Relaxed structures: AgIn5S4Se4

In AgIn5S4Se4, one In atom in 10 (next to 2 S and 2 Se) was replaced by Al, Zn or Zr. All runs used one cell of 28 atoms, in which the atoms and the lattice relaxed.

AgIn5S4Se4 (P-42m), relaxed in r2SCAN+D3(BJ)-ATM:
{"group": "P-42m", "cell": {"a": 5.723, "c": 11.541}, "sites": [["Ag", "1a", 0, 0, 0], ["In", "1b", 0.5, 0.5, 0.5], ["In", "4m", 0, 0.5, 0.2571], ["S", "4n", 0.2353, 0.2353, 0.6086], ["Se", "4n", 0.2739, 0.2739, 0.124]]}

Al substituting for In (next to 2 S and 2 Se) in AgIn5S4Se4 (P-42m), 1 in 10, relaxed in r2SCAN:
28
Lattice="5.6818 5.7115 0 -5.6809 5.7105 0 -0.0005 -5.711 11.6962" pbc="T T T"
Ag -5.642 5.666 0.023
Ag -0.039 5.756 0.023
Se 1.555 1.596 1.448
Se -1.555 4.115 1.448
Se 4.282 4.116 1.629
Se 1.4 7.306 1.629
In -2.84 5.711 2.95
In 0 2.856 3.031
In 2.841 5.711 3.023
Al 0.001 8.567 3.075
S -4.415 4.269 4.441
S -1.265 7.153 4.441
S -1.345 1.354 4.59
S 1.346 4.357 4.59
In -2.904 2.847 5.82
In 2.904 2.864 5.82
S -1.307 -1.349 7.144
S -4.375 1.348 7.144
S 1.385 1.345 7.078
S -1.384 4.366 7.078
In 0 2.856 8.614
In 0 -2.856 8.74
In -2.841 0 8.674
In 2.841 0 8.685
Se -1.549 1.584 10.191
Se 1.549 4.127 10.191
Se 1.54 -1.517 10.265
Se 4.142 1.517 10.265

Al substituting for In (next to 2 S and 2 Se) in AgIn5S4Se4 (P-42m), 1 in 10, relaxed in PBEsol:
28
Lattice="5.6376 5.6568 0 -5.6367 5.6558 0 -0.0005 -5.6563 11.4109" pbc="T T T"
Ag -5.579 5.623 0.019
Ag -0.057 5.689 0.019
Se 1.582 1.621 1.33
Se -1.582 4.036 1.33
Se 4.221 4.054 1.5
Se 1.418 7.259 1.5
In -2.818 5.656 2.849
In 0 2.828 2.928
In 2.819 5.657 2.923
Al 0.001 8.484 2.967
S -4.406 4.259 4.346
S -1.23 7.053 4.346
S -1.305 1.311 4.494
S 1.306 4.345 4.494
In -2.877 2.819 5.68
In 2.878 2.837 5.68
S 1.343 1.302 6.892
S -1.343 4.354 6.892
S -1.268 -1.305 6.956
S -4.369 1.305 6.956
In 0 2.828 8.435
In -2.819 0 8.494
In 2.819 0 8.503
In 0 -2.828 8.554
Se -1.575 1.606 10.028
Se 1.575 4.05 10.028
Se 1.554 -1.53 10.099
Se 4.083 1.531 10.099

Al substituting for In (next to 2 S and 2 Se) in AgIn5S4Se4 (P-42m), 1 in 10, relaxed in r2SCAN+D3(BJ)-ATM:
28
Lattice="5.6583 5.6833 0 -5.6592 5.6841 0 0.0004 -5.6837 11.5582" pbc="T T T"
Ag -5.614 5.64 0.021
Ag -0.045 5.728 0.021
Se 1.566 1.605 1.408
Se -1.566 4.078 1.408
Se 4.25 4.08 1.582
Se 1.408 7.287 1.582
In -2.83 5.684 2.909
In 0 2.842 2.989
In 2.829 5.683 2.976
Al -0.001 8.526 3.03
S -4.412 4.263 4.397
S -1.248 7.105 4.397
S -1.33 1.335 4.545
S 1.33 4.349 4.545
In -2.895 2.833 5.752
In 2.894 2.85 5.752
S 1.368 1.324 6.982
S -1.368 4.36 6.982
S -1.287 -1.329 7.053
S -4.372 1.33 7.053
In 0 2.842 8.515
In -2.829 0 8.581
In 2.829 0 8.591
In 0 -2.842 8.65
Se -1.56 1.596 10.095
Se 1.559 4.087 10.095
Se 1.549 -1.522 10.173
Se 4.11 1.522 10.173

Al substituting for In (next to 2 S and 2 Se) in AgIn5S4Se4 (P-42m), 1 in 10, relaxed in HSE06:
28
Lattice="5.6831 5.7188 0 -5.6804 5.716 0 -0.0014 -5.7174 11.8369" pbc="T T T"
Ag -0.023 5.759 0.023
Ag 0.027 11.393 0.023
Se 1.539 1.58 1.509
Se -1.538 4.137 1.509
Se 4.294 4.135 1.692
Se 1.39 7.301 1.692
In -2.839 5.717 3.005
In 0.001 2.859 3.083
In 2.842 5.718 3.082
Al 0.002 8.576 3.135
S -4.396 4.261 4.496
S -1.283 7.173 4.496
S -1.356 1.371 4.637
S 1.358 4.347 4.637
In -2.899 2.849 5.89
In 2.9 2.868 5.89
S -1.326 -1.366 7.232
S -4.356 1.364 7.232
S 1.396 1.365 7.174
S -1.395 4.353 7.174
In 0.001 2.859 8.707
In -0.001 -2.859 8.818
In -2.841 -0.001 8.759
In 2.841 0.001 8.768
Se 1.529 -1.511 10.336
Se 4.153 1.512 10.336
Se -1.53 1.563 10.273
Se 1.532 4.154 10.273

Zn substituting for In (next to 2 S and 2 Se) in AgIn5S4Se4 (P-42m), 1 in 10, spin-polarized, relaxed in r2SCAN:
28
Lattice="5.6061 5.6391 0 -5.6672 5.7002 0 0.0306 -5.6696 11.8179" pbc="T T T"
Ag 5.552 5.596 0.059
Ag 0.023 5.713 0.059
Se 1.536 1.541 1.47
Se -1.567 4.129 1.47
Se 4.165 4.028 1.605
Se 1.411 7.281 1.605
In 2.788 5.654 2.998
In -0.015 2.835 3.052
In -2.849 5.685 3.081
Zn -0.046 8.504 3.127
S -4.38 4.321 4.542
S -1.318 7.049 4.542
S -1.339 1.349 4.612
S 1.308 4.321 4.612
In 2.846 2.793 5.841
In -2.876 2.877 5.841
S -1.312 -1.331 7.198
S 1.33 1.33 7.193
S -4.325 1.361 7.198
S -1.361 4.34 7.193
In -2.818 0.015 8.741
In -0.015 2.835 8.735
In 0.015 -2.835 8.76
In 2.818 -0.015 8.752
Se 1.542 -1.546 10.345
Se -1.526 1.537 10.328
Se 4.095 1.515 10.345
Se 1.496 4.133 10.328

Zn substituting for In (next to 2 S and 2 Se) in AgIn5S4Se4 (P-42m), 1 in 10, spin-polarized, relaxed in PBEsol:
28
Lattice="5.5314 5.5745 0 -5.6064 5.6495 0 0.0375 -5.612 11.5763" pbc="T T T"
Ag 5.489 5.545 0.028
Ag 0.005 5.642 0.028
Se 1.548 1.559 1.371
Se -1.586 4.053 1.371
Se 4.096 3.953 1.506
Se 1.398 7.233 1.506
In 2.747 5.593 2.908
In -0.019 2.806 2.973
In -2.822 5.631 2.991
Zn -0.056 8.418 3.048
S -1.296 1.304 4.539
S -4.367 4.305 4.463
S 1.259 4.308 4.539
S -1.277 6.956 4.463
In -2.845 2.848 5.723
In 2.808 2.764 5.723
S -1.258 -1.279 7.037
S -4.311 1.317 7.037
S 1.277 1.281 7.029
S -1.315 4.331 7.029
In 0.019 -2.806 8.604
In -2.784 0.019 8.588
In 2.784 -0.019 8.597
In -0.019 2.806 8.578
Se 1.563 -1.571 10.211
Se 4.006 1.533 10.211
Se -1.546 1.562 10.196
Se 1.509 4.05 10.196

Zn substituting for In (next to 2 S and 2 Se) in AgIn5S4Se4 (P-42m), 1 in 10, spin-polarized, relaxed in r2SCAN+D3(BJ)-ATM:
28
Lattice="5.5732 5.6125 0 -5.6414 5.6806 0 0.0341 -5.6466 11.6895" pbc="T T T"
Ag 5.519 5.574 0.058
Ag 0.021 5.685 0.058
Se 1.542 1.553 1.433
Se -1.576 4.093 1.433
Se 4.126 3.988 1.566
Se 1.413 7.271 1.566
In -0.017 2.823 3.02
In 2.77 5.63 2.954
In -2.838 5.664 3.036
Zn -0.051 8.47 3.09
S -4.375 4.32 4.501
S -1.3 7.007 4.501
S -1.322 1.329 4.573
S 1.288 4.318 4.573
In 2.833 2.782 5.775
In -2.867 2.865 5.775
S -1.289 -1.31 7.113
S -4.318 1.344 7.113
S 1.31 1.312 7.101
S -1.345 4.335 7.101
In -0.017 2.823 8.642
In 0.017 -2.823 8.672
In -2.804 0.017 8.656
In 2.804 -0.017 8.661
Se -1.53 1.547 10.24
Se 1.496 4.1 10.24
Se 1.551 -1.556 10.257
Se 4.056 1.522 10.257

Zr substituting for In (next to 2 S and 2 Se) in AgIn5S4Se4 (P-42m), 1 in 10, relaxed in r2SCAN:
28
Lattice="5.8368 5.7563 0 -5.8359 5.7556 0 -0.0004 -5.756 11.6141" pbc="T T T"
Se 1.589 1.627 1.434
Se -1.589 4.129 1.434
Se 4.468 4.196 1.517
Se 1.369 7.316 1.517
In -2.918 5.756 2.891
In 2.919 5.756 2.949
In 0 2.878 3.018
Zr 0.001 8.634 3.139
S -1.375 1.373 4.547
S -4.37 4.376 4.507
S 1.376 4.383 4.547
S -1.465 7.135 4.507
In -2.851 2.882 5.839
In 2.852 2.874 5.839
S -1.408 -1.397 7.072
S 1.375 1.336 7.102
S -4.428 1.396 7.072
S -1.374 4.42 7.102
In 0 -2.878 8.629
In -2.918 0 8.605
In 0 2.878 8.621
In 2.918 0 8.654
Se -1.611 1.584 10.136
Se 1.612 4.172 10.136
Se 1.575 -1.567 10.171
Se 4.261 1.568 10.171
Ag -0.097 -0.057 11.529
Ag -5.739 0.056 11.529

Zr substituting for In (next to 2 S and 2 Se) in AgIn5S4Se4 (P-42m), 1 in 10, relaxed in PBEsol:
28
Lattice="5.7928 5.6877 0 -5.7868 5.6818 0 -0.003 -5.6847 11.3196" pbc="T T T"
Se 1.611 1.657 1.302
Se -1.608 4.028 1.302
Se 4.422 4.097 1.408
Se 1.374 7.275 1.408
In -2.892 5.683 2.762
In 2.898 5.686 2.839
In 0.001 2.842 2.914
Zr 0.004 8.527 3.071
S -1.33 1.317 4.448
S -4.354 4.365 4.405
S 1.333 4.368 4.448
S -1.43 7.002 4.405
In -2.824 2.846 5.688
In 2.827 2.839 5.688
S -1.367 -1.356 6.876
S 1.331 1.287 6.902
S -4.423 1.354 6.876
S -1.328 4.398 6.902
In -0.001 -2.842 8.445
In -2.895 -0.001 8.415
In 0.001 2.842 8.428
In 2.895 0.001 8.46
Se 1.588 -1.57 10.007
Se -1.638 1.61 9.962
Se 4.202 1.573 10.007
Se 1.641 4.075 9.962
Ag -5.682 0.041 11.233
Ag -0.108 -0.044 11.233

Zr substituting for In (next to 2 S and 2 Se) in AgIn5S4Se4 (P-42m), 1 in 10, relaxed in r2SCAN+D3(BJ)-ATM:
28
Lattice="5.814 5.7203 0 -5.8142 5.7206 0 0.0001 -5.7205 11.4682" pbc="T T T"
Se 1.601 1.638 1.391
Se -1.601 4.083 1.391
Se 4.423 4.14 1.466
Se 1.391 7.301 1.466
In -2.907 5.721 2.845
In 2.907 5.72 2.895
In 0 2.86 2.975
Zr 0 8.581 3.097
S -1.359 1.346 4.5
S -4.37 4.372 4.464
S 1.359 4.374 4.5
S -1.445 7.069 4.464
In -2.842 2.866 5.764
In 2.842 2.854 5.764
S -1.387 -1.375 6.973
S 1.356 1.312 7.002
S -4.428 1.375 6.973
S -1.356 4.408 7.002
In 0 -2.86 8.532
In -2.907 0 8.502
In 0 2.86 8.519
In 2.907 0 8.552
Se -1.624 1.593 10.033
Se 1.624 4.127 10.033
Se 1.585 -1.572 10.074
Se 4.229 1.572 10.074
Ag -0.098 -0.052 11.386
Ag -5.716 0.053 11.386

Zr substituting for In (next to 2 S and 2 Se) in AgIn5S4Se4 (P-42m), 1 in 10, relaxed in HSE06:
28
Lattice="5.8392 5.7889 0 -5.8341 5.7839 0 -0.0025 -5.7864 11.7594" pbc="T T T"
Se 1.571 1.622 1.502
Se -1.568 4.165 1.502
Se 4.515 4.226 1.59
Se 1.326 7.349 1.59
In -2.916 5.785 2.942
In 2.921 5.788 2.998
In 0.001 2.893 3.087
Zr 0.004 8.68 3.207
S -1.387 1.414 4.606
S -4.345 4.389 4.559
S 1.39 4.373 4.606
S -1.487 7.181 4.559
In -2.841 2.91 5.908
In 2.843 2.876 5.908
S -1.431 -1.434 7.156
S -4.406 1.432 7.156
S 1.393 1.358 7.212
S -1.391 4.428 7.212
In -0.001 -2.893 8.703
In -2.918 -0.001 8.673
In 0.001 2.893 8.712
In 2.918 0.001 8.752
Se 1.551 -1.563 10.243
Se -1.591 1.561 10.203
Se 4.285 1.565 10.243
Se 1.593 4.226 10.203
Ag -0.106 -0.069 11.679
Ag -5.731 0.066 11.679
